Relaxed surfaces of ZrMgN2 (I41/amd)

Miller indices refer to the conventional cell with roughly a = 4.5 Å, c = 9.1 Å. A slab's termination, or an adsorbate's site, needn't be the most stable one. Unless it was free, the lattice is the bulk crystal's, which may come from another functional.

A (001) slab (6 Mg, 12 N and 6 Zr atoms), relaxed in r2SCAN:
24
Lattice="4.4573 0 0 0 4.4573 0 0 0 26.6905" pbc="T T F"
N 0 0 7.498
Mg 2.229 0 7.646
Zr 0 2.229 7.62
N 2.229 2.229 7.718
N 0 2.229 9.732
Mg 0 0 9.835
Zr 2.229 2.229 9.877
N 2.229 0 9.991
N 2.229 2.229 12.107
Zr 2.229 0 12.184
Mg 0 2.229 12.227
N 0 0 12.278
N 2.229 0 14.412
Zr 0 0 14.507
Mg 2.229 2.229 14.464
N 0 2.229 14.583
N 0 0 16.699
Zr 0 2.229 16.813
Mg 2.229 0 16.855
N 2.229 2.229 16.959
Mg 0 0 19.045
N 0 2.229 18.972
Zr 2.229 2.229 19.071
N 2.229 0 19.192

A (100) slab (10 Mg, 20 N and 10 Zr atoms), relaxed in r2SCAN:
40
Lattice="4.4573 0 0 0 9.209 0 0 0 23.9147" pbc="T T F"
N 2.229 0.087 7.487
N 0 2.216 7.487
Mg 0 4.624 7.541
Mg 2.229 6.888 7.541
Zr 2.229 2.334 7.585
N 2.229 4.5 7.566
N 0 7.011 7.566
Zr 0 9.177 7.585
Mg 0 2.308 9.728
N 2.229 2.358 9.697
Zr 2.229 4.634 9.718
Zr 0 6.877 9.718
N 0 9.153 9.697
Mg 2.229 9.204 9.728
N 0 4.699 9.77
N 2.229 6.812 9.77
N 2.229 0.083 11.957
N 0 2.22 11.957
Zr 2.229 2.313 11.957
N 2.229 4.465 11.957
Mg 0 4.581 11.957
Mg 2.229 6.93 11.957
N 0 7.046 11.957
Zr 0 9.198 11.957
N 0 4.699 14.144
N 2.229 6.812 14.144
Mg 0 2.308 14.186
N 2.229 2.358 14.218
Zr 2.229 4.634 14.197
Zr 0 6.877 14.197
N 0 9.153 14.218
Mg 2.229 9.204 14.186
Zr 2.229 2.334 16.33
N 2.229 4.5 16.349
N 0 7.011 16.349
Zr 0 9.177 16.33
N 2.229 0.087 16.428
N 0 2.216 16.428
Mg 0 4.624 16.374
Mg 2.229 6.888 16.374

A (105) slab (12 Mg, 24 N and 12 Zr atoms), relaxed in r2SCAN:
48
Lattice="4.4573 0 0 -2.2287 12.0572 0 0 0 24.7877" pbc="T T F"
Mg 2.229 2.431 7.686
N 0 2.519 7.652
Zr 0 7.374 7.995
N 2.229 7.522 7.99
N 2.229 0.461 8.355
Zr 0 0.57 8.432
N 0 5.631 8.879
Mg 2.229 5.635 9.017
Mg 0 10.682 9.338
N 2.229 10.614 9.377
Zr 0 3.552 9.458
N 2.229 3.572 9.62
N 0 8.494 9.723
Zr 2.229 8.566 9.89
N 0 1.413 10.38
Mg 2.229 1.445 10.452
Mg 0 6.447 10.97
N 2.229 6.517 10.999
N 0 11.448 11.432
Zr 2.229 11.406 11.366
N 0 4.336 11.709
Zr 2.229 4.355 11.818
N 2.229 9.362 12.112
Mg 0 9.425 12.334
Mg 0 2.306 12.454
N 2.229 2.368 12.676
Zr 2.229 7.376 12.97
N 0 7.395 13.078
N 0 0.283 13.356
Zr 2.229 0.325 13.422
N 2.229 5.214 13.788
Mg 0 5.284 13.818
Mg 2.229 10.286 14.335
N 0 10.318 14.408
Zr 2.229 3.165 14.897
N 0 3.237 15.064
N 2.229 8.159 15.167
Zr 0 8.179 15.33
Mg 0 1.049 15.45
N 2.229 1.117 15.41
Mg 2.229 6.096 15.771
N 0 6.1 15.908
Zr 0 11.161 16.355
N 2.229 11.27 16.433
N 2.229 4.209 16.798
Zr 0 4.357 16.792
N 0 9.212 17.136
Mg 2.229 9.3 17.102
